Relaxed structures: I4/mmm Ba2SnO4(001) on Fddd SrN6(001)

4 cells of Ba2SnO4(001) on 2 of SrN6(001), with [1-10] along [100]; the film is strained by +4.2% and −1.3% in the plane and −0.7% along its normal. The learned potential PET-MAD placed the film on the substrate, for up to three pairs of terminations. DFT then relaxed up to 6 Å on each side of the interface, with the rest of the substrate held and the rest of the film rigid, and the same atoms of each slab alone.

The interface (24 Ba, 84 N, 48 O, 12 Sn and 14 Sr atoms), relaxed in r2SCAN+rVV10:
182
Lattice="6.1049 0 0 0 11.5673 0 0 0 53.76" pbc="T T F"
N 4.201 0.14 6.657
N 4.939 5.602 6.651
N 6.096 5.762 6.656
N 1.149 5.923 6.657
N 1.886 11.385 6.651
N 3.044 11.546 6.656
Sr 6.099 0.007 8.267
Sr 3.046 5.791 8.267
N 5.502 2.186 9.597
N 4.577 2.9 9.579
N 3.651 3.614 9.592
N 2.45 7.97 9.597
N 1.524 8.684 9.579
N 0.599 9.397 9.592
N 3.05 0.005 9.708
N 2.157 0.76 9.69
N 0.892 5.034 9.702
N 6.103 5.788 9.708
N 5.21 6.544 9.69
N 3.944 10.818 9.702
Sr 1.524 2.894 11.145
Sr 4.577 8.678 11.145
N 0 0 12.587
N 0.889 0.771 12.604
N 3.69 2.12 12.569
N 4.579 2.892 12.586
N 5.467 3.663 12.569
N 2.164 5.012 12.604
N 3.053 5.784 12.587
N 3.941 6.555 12.604
N 0.638 7.904 12.569
N 1.526 8.675 12.586
N 2.415 9.447 12.569
N 5.216 10.796 12.604
Sr 3.053 0 14.038
Sr 0 5.784 14.038
N 0 0 15.489
N 5.216 0.771 15.472
N 2.415 2.12 15.507
N 1.526 2.892 15.49
N 0.638 3.663 15.507
N 3.941 5.012 15.472
N 3.053 5.784 15.489
N 2.164 6.555 15.472
N 5.467 7.904 15.507
N 4.579 8.675 15.49
N 3.69 9.447 15.507
N 0.889 10.796 15.472
Sr 4.579 2.892 16.941
Sr 1.526 8.675 16.941
N 3.053 0 18.393
N 3.941 0.771 18.41
N 0.638 2.12 18.375
N 1.526 2.892 18.392
N 2.415 3.663 18.375
N 5.216 5.012 18.41
N 0 5.784 18.393
N 0.889 6.555 18.41
N 3.69 7.904 18.375
N 4.579 8.675 18.392
N 5.467 9.447 18.375
N 2.164 10.796 18.41
Sr 0 0 19.844
Sr 3.053 5.784 19.844
N 3.053 0 21.295
N 2.164 0.771 21.278
N 5.467 2.12 21.313
N 4.579 2.892 21.296
N 3.69 3.663 21.313
N 0.889 5.012 21.278
N 0 5.784 21.295
N 5.216 6.555 21.278
N 2.415 7.904 21.313
N 1.526 8.675 21.296
N 0.638 9.447 21.313
N 3.941 10.796 21.278
Sr 1.539 2.899 22.755
Sr 4.566 8.671 22.759
N 0.005 0.006 24.059
N 0.936 0.717 24.059
N 5.179 10.863 24.066
N 2.131 5.05 24.179
N 3.042 5.785 24.169
N 3.955 6.52 24.18
N 4.597 2.901 24.342
N 5.532 3.604 24.306
N 0.567 7.959 24.314
N 1.502 8.665 24.336
N 2.436 9.37 24.333
N 3.661 2.196 24.352
Sr 6.09 5.78 25.699
Sr 3.051 11.557 25.653
N 1.066 0.242 27.142
N 4.049 5.166 27.06
N 3.035 5.753 27.079
N 2.021 6.339 27.082
N 4.97 11.012 27.172
N 6.071 11.41 27.151
O 1.346 4.238 29.843
O 4.56 1.38 29.858
O 4.571 7.167 29.851
O 1.352 10.017 29.871
Ba 1.397 1.362 30.008
Ba 4.524 4.243 29.998
Ba 1.405 7.165 30.005
Ba 4.52 10.029 30.013
O 2.96 5.699 31.836
Sn 4.484 1.365 31.89
O 2.958 2.812 31.861
O 6.013 2.808 31.944
Sn 1.433 4.255 31.881
O 6.013 5.7 31.923
Sn 4.487 7.145 31.887
O 2.958 8.588 31.872
Sn 1.432 10.037 31.898
O 2.958 11.485 31.855
O 6.01 11.486 31.932
O 6.008 8.593 31.957
Ba 1.45 1.366 33.82
Ba 4.467 4.257 33.818
Ba 1.452 7.14 33.82
Ba 4.467 10.039 33.822
O 4.435 1.36 33.946
O 1.484 4.266 33.94
O 4.434 7.129 33.945
O 1.483 10.047 33.951
O 1.433 1.361 36.423
O 4.485 4.253 36.423
O 1.433 7.145 36.423
O 4.485 10.037 36.423
Ba 4.485 1.363 36.557
Ba 1.433 4.255 36.557
Ba 4.485 7.147 36.557
Ba 1.433 10.038 36.557
Sn 1.433 1.362 38.482
O 2.96 2.808 38.483
O 6.012 2.808 38.482
Sn 4.486 4.253 38.482
O 2.959 5.699 38.482
O 6.013 5.699 38.483
Sn 1.433 7.145 38.482
O 2.96 8.591 38.483
O 6.012 8.591 38.482
Sn 4.486 10.037 38.482
O 2.959 11.483 38.482
O 6.013 11.483 38.483
Ba 4.486 1.363 40.407
Ba 1.433 4.255 40.407
Ba 4.486 7.146 40.407
Ba 1.433 10.038 40.407
O 1.432 1.362 40.542
O 4.485 4.254 40.542
O 1.432 7.146 40.542
O 4.485 10.038 40.542
O 4.488 1.363 43.005
O 1.435 4.255 43.005
O 4.488 7.147 43.005
O 1.435 10.039 43.005
Ba 1.429 1.363 43.144
Ba 4.482 4.255 43.144
Ba 1.429 7.147 43.144
Ba 4.482 10.039 43.144
Sn 4.486 1.363 45.062
O 2.959 2.808 45.059
O 6.013 2.808 45.061
Sn 1.433 4.254 45.062
O 2.961 5.7 45.061
O 6.012 5.7 45.059
Sn 4.486 7.146 45.062
O 2.959 8.592 45.059
O 6.013 8.592 45.061
Sn 1.433 10.038 45.062
O 2.961 11.484 45.061
O 6.012 11.484 45.059
Ba 1.438 1.363 46.975
Ba 4.491 4.255 46.975
Ba 1.438 7.147 46.975
Ba 4.491 10.039 46.975
O 4.486 1.361 47.089
O 1.433 4.253 47.089
O 4.486 7.145 47.089
O 1.433 10.037 47.089

The strained slab of I4/mmm Ba2SnO4(001) alone (24 Ba, 48 O and 12 Sn atoms), relaxed in r2SCAN+rVV10:
84
Lattice="6.1049 0 0 0 11.5673 0 0 0 30.24" pbc="T T F"
O 4.332 1.359 6.507
O 1.582 4.256 6.507
O 4.333 7.143 6.508
O 1.583 10.039 6.507
Ba 1.51 1.361 6.632
Ba 4.407 4.255 6.632
Ba 1.51 7.145 6.632
Ba 4.407 10.039 6.632
Sn 4.486 1.362 8.529
O 6.011 2.807 8.455
Sn 1.429 4.254 8.529
O 6.009 5.699 8.459
Sn 4.486 7.146 8.53
O 6.011 8.591 8.456
Sn 1.429 10.037 8.529
O 6.009 11.482 8.458
O 2.959 2.809 8.606
O 2.957 5.701 8.609
O 2.959 8.593 8.607
O 2.957 11.485 8.609
Ba 1.4 1.363 10.455
Ba 4.515 4.254 10.455
Ba 1.4 7.146 10.456
Ba 4.515 10.038 10.456
O 4.576 1.364 10.583
O 1.339 4.252 10.583
O 4.575 7.147 10.584
O 1.339 10.036 10.584
O 1.431 1.363 13.058
O 4.483 4.255 13.058
O 1.431 7.146 13.058
O 4.483 10.038 13.058
Ba 4.483 1.364 13.193
Ba 1.431 4.256 13.193
Ba 4.483 7.148 13.193
Ba 1.431 10.04 13.193
Sn 1.431 1.363 15.118
O 2.958 2.809 15.118
O 6.01 2.809 15.118
Sn 4.484 4.255 15.118
O 2.957 5.701 15.118
O 6.011 5.701 15.118
Sn 1.431 7.146 15.118
O 2.958 8.592 15.118
O 6.01 8.592 15.118
Sn 4.484 10.038 15.118
O 2.957 11.484 15.118
O 6.011 11.484 15.118
Ba 4.484 1.364 17.042
Ba 1.432 4.256 17.042
Ba 4.484 7.148 17.042
Ba 1.432 10.04 17.042
O 1.431 1.363 17.178
O 4.483 4.255 17.178
O 1.431 7.147 17.178
O 4.483 10.039 17.178
O 4.486 1.365 19.641
O 1.434 4.256 19.641
O 4.486 7.148 19.641
O 1.434 10.04 19.641
Ba 1.427 1.364 19.779
Ba 4.48 4.256 19.779
Ba 1.427 7.148 19.779
Ba 4.48 10.04 19.779
Sn 4.484 1.364 21.698
O 2.957 2.809 21.695
O 6.011 2.809 21.697
Sn 1.432 4.256 21.698
O 2.959 5.701 21.697
O 6.01 5.701 21.695
Sn 4.484 7.147 21.698
O 2.957 8.593 21.695
O 6.011 8.593 21.697
Sn 1.432 10.039 21.698
O 2.959 11.485 21.697
O 6.01 11.485 21.695
Ba 1.437 1.365 23.61
Ba 4.489 4.256 23.61
Ba 1.437 7.148 23.61
Ba 4.489 10.04 23.61
O 4.484 1.363 23.725
O 1.431 4.254 23.725
O 4.484 7.146 23.725
O 1.431 10.038 23.725

The interface (24 Ba, 84 N, 48 O, 12 Sn and 14 Sr atoms), relaxed in r2SCAN+rVV10:
182
Lattice="6.1049 0 0 0 11.5673 0 0 0 53.76" pbc="T T F"
N 2.063 3.95 6.827
N 5.115 9.733 6.827
N 0.957 1.886 6.862
N 1.51 2.918 6.853
N 4.009 7.67 6.862
N 4.562 8.702 6.853
Sr 6.098 0.013 8.28
Sr 3.046 5.797 8.28
N 2.15 0.743 9.688
N 5.458 2.128 9.73
N 4.575 2.893 9.698
N 3.69 3.658 9.7
N 0.901 5.036 9.688
N 6.104 5.781 9.707
N 5.202 6.527 9.688
N 2.406 7.911 9.73
N 1.522 8.677 9.698
N 0.637 9.442 9.7
N 3.953 10.819 9.688
N 3.051 11.564 9.707
Sr 1.526 2.892 11.173
Sr 4.579 8.676 11.173
N 0 0 12.626
N 0.889 0.771 12.642
N 3.69 2.12 12.607
N 4.579 2.892 12.624
N 5.467 3.663 12.607
N 2.164 5.012 12.642
N 3.053 5.784 12.626
N 3.941 6.555 12.642
N 0.638 7.904 12.607
N 1.526 8.675 12.624
N 2.415 9.447 12.607
N 5.216 10.796 12.642
Sr 3.053 0 14.076
Sr 0 5.784 14.076
N 0 0 15.527
N 5.216 0.771 15.51
N 2.415 2.12 15.545
N 1.526 2.892 15.528
N 0.638 3.663 15.545
N 3.941 5.012 15.51
N 3.053 5.784 15.527
N 2.164 6.555 15.51
N 5.467 7.904 15.545
N 4.579 8.675 15.528
N 3.69 9.447 15.545
N 0.889 10.796 15.51
Sr 4.579 2.892 16.979
Sr 1.526 8.675 16.979
N 3.053 0 18.431
N 3.941 0.771 18.448
N 0.638 2.12 18.413
N 1.526 2.892 18.43
N 2.415 3.663 18.413
N 5.216 5.012 18.448
N 0 5.784 18.431
N 0.889 6.555 18.448
N 3.69 7.904 18.413
N 4.579 8.675 18.43
N 5.467 9.447 18.413
N 2.164 10.796 18.448
Sr 0 0 19.882
Sr 3.053 5.784 19.882
N 3.053 0 21.333
N 2.164 0.771 21.316
N 4.579 2.892 21.334
N 0.889 5.012 21.316
N 0 5.784 21.333
N 5.216 6.555 21.316
N 1.526 8.675 21.334
N 3.941 10.796 21.316
N 5.467 2.12 21.351
N 3.69 3.663 21.351
N 2.415 7.904 21.351
N 0.638 9.447 21.351
Sr 1.524 2.754 22.84
Sr 4.566 8.779 22.802
N 2.992 5.765 24.038
N 3.818 6.59 23.993
N 5.415 3.549 24.105
N 2.166 4.94 24.109
N 0.678 8.024 24.114
N 5.108 10.885 24.242
N 0.959 0.615 24.328
N 4.548 2.781 24.312
N 6.087 11.531 24.274
N 1.563 8.73 24.43
N 3.674 2.029 24.494
N 2.463 9.416 24.722
Sr 6.021 5.805 25.106
Sr 3.058 11.552 26.345
N 1.646 2.073 26.847
N 1.184 3.144 26.811
N 0.739 4.226 26.819
N 5.133 7.461 26.763
N 5.029 8.626 26.834
N 4.889 9.781 26.955
O 3.008 11.475 28.898
O 5.974 2.771 29.218
O 0.245 8.439 29.216
Ba 0.033 11.445 29.239
Ba 3.112 2.871 29.322
Ba 0.013 5.655 29.304
O 3.056 5.651 29.253
Ba 3.022 8.401 29.272
O 4.585 9.988 31.022
O 1.561 1.301 31.117
O 4.569 1.274 31.142
O 1.568 10.014 31.143
Sn 3.069 11.426 31.091
Sn 0.006 2.746 31.202
O 1.537 4.188 31.248
O 4.601 7.109 31.229
Sn 0.037 8.541 31.192
O 4.59 4.202 31.296
Sn 3.07 5.647 31.275
O 1.564 7.093 31.339
Ba 3.064 2.703 33.118
Ba 0.01 5.642 33.133
Ba 3.096 8.587 33.111
Ba 0.009 11.426 33.093
O 0.018 2.669 33.245
O 6.079 8.637 33.234
O 3.098 11.408 33.19
O 3.095 5.634 33.311
O 3.069 2.747 35.722
O 0.017 5.639 35.722
O 3.069 8.531 35.722
O 0.017 11.423 35.722
Ba 0.017 2.749 35.856
Ba 3.069 5.641 35.856
Ba 0.017 8.532 35.856
Ba 3.069 11.424 35.856
O 1.544 1.302 37.782
O 4.596 1.301 37.781
Sn 3.07 2.747 37.781
O 1.543 4.193 37.781
O 4.597 4.193 37.782
Sn 0.017 5.639 37.781
O 1.544 7.085 37.782
O 4.596 7.085 37.781
Sn 3.07 8.531 37.781
O 1.543 9.977 37.781
O 4.597 9.977 37.782
Sn 0.017 11.423 37.781
Ba 0.018 2.749 39.706
Ba 3.07 5.641 39.706
Ba 0.018 8.532 39.706
Ba 3.07 11.424 39.706
O 3.069 2.748 39.841
O 0.017 5.64 39.841
O 3.069 8.532 39.841
O 0.017 11.424 39.841
O 0.02 2.749 42.304
O 3.072 5.641 42.304
O 0.02 8.533 42.304
O 3.072 11.425 42.304
Ba 3.066 2.749 42.443
Ba 0.014 5.641 42.443
Ba 3.066 8.533 42.443
Ba 0.014 11.424 42.443
O 1.543 1.302 44.358
O 4.598 1.302 44.36
Sn 0.018 2.748 44.361
O 1.545 4.194 44.36
O 4.596 4.194 44.358
Sn 3.07 5.64 44.361
O 1.543 7.086 44.358
O 4.598 7.086 44.36
Sn 0.018 8.532 44.361
O 1.545 9.978 44.36
O 4.596 9.978 44.358
Sn 3.07 11.424 44.361
Ba 3.075 2.749 46.274
Ba 0.023 5.641 46.274
Ba 3.075 8.533 46.274
Ba 0.023 11.425 46.274
O 0.017 2.747 46.388
O 3.07 5.639 46.388
O 0.017 8.531 46.388
O 3.07 11.422 46.388
